Relaxed surfaces of CuRb3O2 (P41212)

Miller indices refer to the conventional cell with roughly a = 6.3 Å, c = 14.7 Å. A slab's termination, or an adsorbate's site, needn't be the most stable one. Unless it was free, the lattice is the bulk crystal's, which may come from another functional.

A (102) slab (12 Cu, 24 O and 36 Rb atoms), relaxed in r2SCAN with the first 24 atoms held:
72
Lattice="6.2763 0 0 0 19.0584 0 0 0 29.5094" pbc="T T F"
Rb 5.905 7.849 12.673
Rb 3.509 12.613 12.673
Rb 3.309 0.037 13.446
Rb 0.178 14.313 13.44
O 1.2 1.951 13.622
Rb 6.098 4.558 13.697
O 1.832 6.646 13.702
Rb 2.967 9.331 13.714
O 1.938 16.587 13.921
O 1.307 11.752 14.001
Cu 6.241 1.285 14.728
Cu 3.174 15.579 14.728
Cu 3.103 6.003 14.782
Cu 0.036 10.767 14.782
O 4.445 14.594 15.508
O 5.076 9.759 15.588
O 4.97 0.642 15.807
Rb 2.96 2.73 15.813
Rb 6.105 17.015 15.796
O 4.338 5.337 15.887
Rb 0.171 7.251 16.063
Rb 3.316 12.034 16.07
Rb 0.371 13.733 16.837
Rb 2.767 18.498 16.837
Rb 5.692 11.933 8.401
Rb 3.635 16.891 8.362
Rb 2.916 3.967 8.613
Rb 0.385 18.665 8.621
Rb 0.297 8.403 8.778
Rb 2.703 13.476 9.002
O 1.694 10.949 9.186
O 1.266 5.996 9.283
O 1.392 16.022 9.494
O 1.9 1.6 9.684
Cu 3.241 0.517 10.04
Cu 0.039 14.958 9.99
Cu 3.076 10.244 10.095
Cu 6.166 5.337 10.159
O 4.574 18.458 10.497
O 5.031 13.839 10.578
Rb 3.085 6.879 11.023
Rb 5.923 2.106 11.075
O 4.817 4.674 11.099
O 4.387 9.567 11.101
Rb 0.167 11.309 11.479
Rb 3.422 16.1 11.502
Rb 0.52 17.936 11.949
Rb 2.571 3.595 11.987
Rb 5.709 3.693 17.522
Rb 3.658 8.41 17.56
Rb 0.284 10.246 18.007
Rb 3.306 15.037 18.03
O 1.679 2.614 18.41
Rb 2.785 5.182 18.434
O 1.248 16.779 18.408
Rb 6.223 0.409 18.486
O 1.893 12.507 18.932
O 1.435 7.888 19.013
Cu 3.028 1.951 19.35
Cu 6.214 16.103 19.414
Cu 0.103 6.771 19.469
Cu 3.177 11.388 19.519
O 5.038 5.688 19.826
O 4.53 10.324 20.016
O 4.404 1.292 20.227
O 4.832 15.397 20.323
Rb 5.841 12.87 20.507
Rb 3.435 17.944 20.731
Rb 6.054 3.321 20.897
Rb 3.523 7.682 20.888
Rb 0.496 9.455 21.148
Rb 2.554 14.414 21.109

A (001) slab (4 Cu, 8 O and 12 Rb atoms), relaxed in r2SCAN:
24
Lattice="6.2763 0 0 0 6.2763 0 0 0 30.223" pbc="T T F"
Rb 0.331 2.992 8.126
O 1.121 4.99 9.707
Cu 6.273 0.11 9.784
O 5.246 1.57 10.004
Rb 3.643 3.865 10.06
Rb 2.932 0.497 11.324
Rb 0.211 3.404 11.733
O 4.215 4.559 12.967
Rb 5.851 0.428 13.325
Cu 3.07 3.24 13.352
O 1.849 1.978 13.682
Rb 2.89 6.091 15.041
Rb 6.028 3.323 15.183
O 4.987 1.16 16.541
Rb 2.713 2.71 16.898
Cu 6.208 6.174 16.871
O 1.077 4.855 17.257
Rb 3.35 6.011 18.49
Rb 6.07 2.641 18.899
O 2.108 1.568 20.219
Rb 0.505 5.549 20.163
Cu 3.135 3.028 20.439
O 4.259 4.425 20.516
Rb 3.47 0.146 22.097

A (113) slab (16 Cu, 32 O and 48 Rb atoms), relaxed in r2SCAN with the first 44 atoms held:
96
Lattice="8.876 0 0 4.438 19.5683 0 0 0 30.1314" pbc="T T F"
Rb 6.904 15.97 12.193
O 8.801 3.823 12.424
Cu 4.488 13.137 12.597
Rb 9.401 13.137 12.597
O 4.363 2.883 12.77
Rb 6.904 10.304 13.001
Rb 11.1 10.152 13.19
O 2.666 7.272 13.311
Cu 4.438 7.456 13.447
O 6.21 7.605 13.62
O 4.513 11.765 13.741
Rb 6.41 4.67 13.826
Rb 8.876 7.133 13.795
Rb 2.214 4.492 13.991
Cu 4.388 1.843 14.223
Rb 8.351 1.843 14.223
Rb 6.652 18.762 14.455
Rb 10.848 18.585 14.62
O 8.951 11.49 14.705
Rb 4.438 16.122 14.652
O 10.648 15.649 14.826
Cu 8.876 15.799 14.999
O 7.104 15.982 15.135
Rb 6.662 13.102 15.256
Rb 11.342 12.951 15.445
O 4.363 0.804 15.677
Rb 4.963 10.118 15.849
Cu 8.926 10.118 15.849
O 13.239 19.432 16.022
Rb 2.466 7.284 16.253
Rb 6.662 7.133 16.443
O 7.104 4.253 16.563
Cu 8.876 4.436 16.699
O 1.772 4.586 16.872
Rb 4.438 4.113 17.047
O 8.951 8.745 16.994
Rb 1.972 1.65 17.079
Rb 6.652 1.473 17.244
Cu 4.388 18.392 17.476
Rb 8.351 18.392 17.476
Rb 11.09 15.743 17.707
Rb 8.876 13.102 17.904
Rb 6.41 15.565 17.872
O 4.513 8.47 17.957
Rb 4.323 0.128 6.929
Rb 1.809 5.367 7.776
Rb 7.452 3.854 8.076
O 5.996 1.633 8.441
Cu 4.546 2.682 8.664
O 8.726 17.825 8.671
O 3.11 3.635 9.005
Rb 11.303 18.737 9.066
Rb 6.089 17.586 9.211
O 8.78 5.92 9.526
Cu 8.929 16.243 9.482
Rb 11.129 13.281 9.553
Rb 6.855 13.248 9.72
O 7.119 10.497 10.243
Cu 8.904 10.547 10.295
Rb 6.9 7.742 10.391
O 10.682 10.638 10.466
O 9.042 14.781 10.495
Rb 1.799 7.813 10.597
Rb 4.474 10.681 10.67
Cu 8.779 4.891 10.995
Rb 1.916 2.135 11.12
Rb 4.047 4.924 11.166
Rb 6.674 2.135 11.251
O 4.558 14.322 11.258
Rb 8.783 19.281 11.29
O 6.165 18.721 11.643
Cu 4.391 18.843 11.794
Rb 11.239 16.056 11.934
O 11.491 18.984 11.877
O 6.151 12.558 17.955
Cu 4.405 12.692 18.275
Rb 2.29 9.972 18.528
O 11.5 12.813 18.485
Rb 6.707 9.956 18.799
Cu 4.444 6.997 18.969
O 4.511 17.542 19.069
Rb 1.551 5.849 19.182
O 8.549 16.314 19.194
Rb 6.701 4.282 19.56
O 2.915 1.081 19.813
O 4.22 5.401 19.757
Rb 0.217 0.927 19.92
Cu 4.705 1.224 19.898
O 6.465 1.498 20.017
Cu 9.582 15.701 20.506
Rb 4.5 15.268 20.621
Rb 7.055 18.034 20.668
Rb 11.169 18.241 20.781
Rb 10.846 12.853 21.16
Rb 3.486 3.484 21.325
O 10.993 15.375 21.539
